Relaxed structures: I4/mmm Mn2Au(001) on F-43m SiC(110)

6 cells of Mn2Au(001) on 5 of SiC(110), with [2-10] along [1-11]; the film is strained by +4.0% and −1.9% in the plane and −1.2% along its normal. The learned potential PET-MAD placed the film on the substrate, for up to three pairs of terminations. DFT then relaxed up to 6 Å on each side of the interface, with the rest of the substrate held and the rest of the film rigid, and the same atoms of each slab alone.

The interface (18 Au, 60 C, 36 Mn and 60 Si atoms), relaxed in r2SCAN+rVV10:
174
Lattice="-6.1523 4.3503 0 -3.0762 -8.7007 0 0 0 43.2" pbc="T T F"
C -3.079 -7.572 6.747
C -6.155 -3.221 6.747
C -3.079 -3.221 6.747
C -6.155 1.129 6.747
C -3.079 1.129 6.747
Si -4.618 -6.748 6.984
Si -7.694 -2.398 6.984
Si -4.618 -2.398 6.984
Si -1.542 -2.398 6.984
Si -4.618 1.952 6.984
Si -3.077 -8.698 8.216
Si -6.153 -4.348 8.216
Si -3.077 -4.348 8.216
Si -6.153 0.003 8.216
Si -3.077 0.003 8.216
C -7.692 -5.41 8.253
C -4.616 -5.41 8.253
C -7.692 -1.059 8.253
C -4.616 -1.059 8.253
C -1.54 -1.059 8.253
C -3.078 -7.616 9.798
Si -4.616 -6.528 9.824
C -6.154 -3.266 9.798
C -3.078 -3.266 9.798
Si -7.692 -2.178 9.824
Si -4.616 -2.178 9.824
Si -1.539 -2.178 9.824
C -6.154 1.084 9.798
C -3.078 1.085 9.798
Si -4.616 2.173 9.824
Si -3.077 -8.698 11.338
C -7.692 -5.434 11.342
C -4.616 -5.434 11.342
Si -6.153 -4.348 11.338
Si -3.077 -4.348 11.338
C -7.692 -1.084 11.342
C -4.616 -1.084 11.342
C -1.54 -1.084 11.342
Si -6.153 0.002 11.338
Si -3.077 0.002 11.338
C -3.076 -7.613 12.877
Si -4.614 -6.526 12.877
C -6.152 -3.263 12.877
C -3.076 -3.263 12.877
Si -7.69 -2.175 12.877
Si -4.614 -2.175 12.877
Si -1.538 -2.175 12.877
C -6.152 1.088 12.877
C -3.076 1.088 12.877
Si -4.614 2.175 12.877
C -4.614 -5.438 14.415
Si -6.152 -4.35 14.415
Si -3.076 -4.35 14.415
C -7.69 -1.088 14.415
C -4.614 -1.088 14.415
C -1.538 -1.088 14.415
Si -6.152 0 14.415
Si -3.076 0 14.415
Si 0 0 14.415
C -4.614 3.263 14.415
C -3.076 -7.613 15.953
Si -4.614 -6.526 15.953
C -6.152 -3.263 15.953
C -3.076 -3.263 15.953
Si -7.69 -2.175 15.953
Si -4.614 -2.175 15.953
Si -1.538 -2.175 15.953
C -6.152 1.088 15.953
C -3.076 1.088 15.953
Si -4.614 2.175 15.953
C -4.614 -5.438 17.491
Si -6.152 -4.35 17.491
Si -3.076 -4.35 17.491
C -7.69 -1.088 17.491
C -4.614 -1.088 17.491
C -1.538 -1.088 17.491
Si -6.152 0 17.491
Si -3.076 0 17.491
Si 0 0 17.491
C -4.614 3.263 17.491
C -3.077 -7.612 19.029
Si -4.612 -6.521 19.039
C -6.148 -3.267 19.037
C -3.077 -3.257 19.016
Si -7.689 -2.181 19.031
Si -4.615 -2.172 19.028
Si -1.536 -2.173 19.032
C -6.153 1.089 19.031
C -3.074 1.096 19.023
Si -4.615 2.18 19.039
Si -3.075 -4.352 20.538
Si -3.08 -8.696 20.57
C -4.61 -5.44 20.591
Si -6.154 -4.358 20.584
C -7.692 -1.084 20.57
C -4.615 -1.077 20.553
C -1.537 -1.082 20.57
Si -6.153 0.005 20.573
Si -3.073 0.003 20.556
C -4.62 3.262 20.584
C -3.075 -7.615 22.109
C -6.164 -3.231 22.104
C -3.065 -3.229 22.055
Si -7.704 -2.175 22.123
Si -4.621 -2.168 22.083
Si -1.529 -2.15 22.123
C -6.161 1.105 22.115
C -3.059 1.082 22.1
Si -4.596 2.165 22.133
Si -4.611 -6.525 22.157
Si -3.048 -4.394 23.467
Si -9.149 -4.392 23.649
C -4.633 -1.065 23.554
Si -3.113 -0.043 23.612
C -7.627 -5.48 23.671
C -4.657 -5.38 23.656
Si -6.163 -4.261 23.684
C -7.724 -1.14 23.697
C -1.495 -1.107 23.681
Si -6.182 -0.054 23.658
Mn -6.215 -6.395 25.096
Mn -6.699 1.882 25.097
Mn -8.17 -2.694 25.227
Mn -4.896 -1.923 25.323
Mn -3.945 -4.702 25.514
Mn -1.622 -0.09 25.492
Mn -7.24 -0.639 26.517
Mn -5.977 -3.822 26.586
Mn -2.705 -2.361 26.629
Mn -4.236 0.454 26.558
Mn -5.559 3.65 26.646
Mn -4.171 -6.767 26.786
Au -6.496 -6.048 28.009
Au -5.038 -1.662 28.036
Au -6.466 1.444 27.984
Au -3.479 -4.489 28.103
Au -8.023 -2.872 28.063
Au -1.916 -0.199 28.126
Mn -5.785 -3.805 29.448
Mn -7.266 -0.758 29.445
Mn -4.236 0.551 29.438
Mn -5.698 3.553 29.447
Mn -4.214 -6.681 29.492
Mn -2.682 -2.334 29.48
Mn -6.517 -5.928 30.829
Mn -3.44 -4.478 30.829
Mn -8.055 -3.028 30.829
Mn -4.979 -1.578 30.829
Mn -1.902 -0.128 30.829
Mn -6.517 1.322 30.829
Au -4.21 -6.653 32.239
Au -5.748 -3.753 32.239
Au -2.671 -2.303 32.239
Au -7.286 -0.853 32.239
Au -4.21 0.597 32.239
Au -5.748 3.497 32.239
Mn -6.517 -5.928 33.648
Mn -3.44 -4.478 33.648
Mn -8.055 -3.028 33.648
Mn -4.979 -1.578 33.648
Mn -1.902 -0.128 33.648
Mn -6.517 1.322 33.648
Mn -4.21 -6.653 35.007
Mn -5.748 -3.753 35.007
Mn -2.671 -2.303 35.007
Mn -7.286 -0.853 35.007
Mn -4.21 0.597 35.007
Mn -5.748 3.497 35.007
Au -6.517 -5.928 36.416
Au -3.44 -4.478 36.416
Au -8.055 -3.028 36.416
Au -4.979 -1.578 36.416
Au -1.902 -0.128 36.416
Au -6.517 1.322 36.416

The strained slab of I4/mmm Mn2Au(001) alone (18 Au and 36 Mn atoms), relaxed in r2SCAN+rVV10:
54
Lattice="-6.1523 4.3503 0 -3.0762 -8.7007 0 0 0 25.6" pbc="T T F"
Mn -6.092 -5.927 7.233
Mn -3.016 -4.477 7.233
Mn -7.63 -3.027 7.233
Mn -4.554 -1.577 7.233
Mn -1.478 -0.126 7.233
Mn -6.092 1.324 7.233
Mn -3.785 -6.652 8.557
Mn -5.323 -3.752 8.557
Mn -2.247 -2.302 8.557
Mn -6.861 -0.851 8.557
Mn -3.785 0.599 8.557
Mn -5.323 3.499 8.557
Au -6.092 -5.927 10.006
Au -3.016 -4.477 10.006
Au -7.63 -3.027 10.006
Au -4.554 -1.577 10.006
Au -1.478 -0.127 10.006
Au -6.092 1.324 10.006
Mn -3.785 -6.652 11.403
Mn -5.323 -3.752 11.403
Mn -2.247 -2.302 11.403
Mn -6.861 -0.851 11.403
Mn -3.785 0.599 11.403
Mn -5.323 3.499 11.403
Mn -6.092 -5.927 12.775
Mn -3.016 -4.477 12.775
Mn -7.63 -3.027 12.775
Mn -4.554 -1.577 12.775
Mn -1.478 -0.126 12.775
Mn -6.092 1.324 12.775
Au -3.785 -6.652 14.184
Au -5.323 -3.752 14.184
Au -2.247 -2.302 14.184
Au -6.861 -0.851 14.184
Au -3.785 0.599 14.184
Au -5.323 3.499 14.184
Mn -6.092 -5.927 15.594
Mn -3.016 -4.477 15.594
Mn -7.63 -3.027 15.594
Mn -4.554 -1.577 15.594
Mn -1.478 -0.126 15.594
Mn -6.092 1.324 15.594
Mn -3.785 -6.652 16.952
Mn -5.323 -3.752 16.952
Mn -2.247 -2.302 16.952
Mn -6.861 -0.851 16.952
Mn -3.785 0.599 16.952
Mn -5.323 3.499 16.952
Au -6.092 -5.927 18.362
Au -3.016 -4.477 18.362
Au -7.63 -3.027 18.362
Au -4.554 -1.577 18.362
Au -1.478 -0.126 18.362
Au -6.092 1.324 18.362
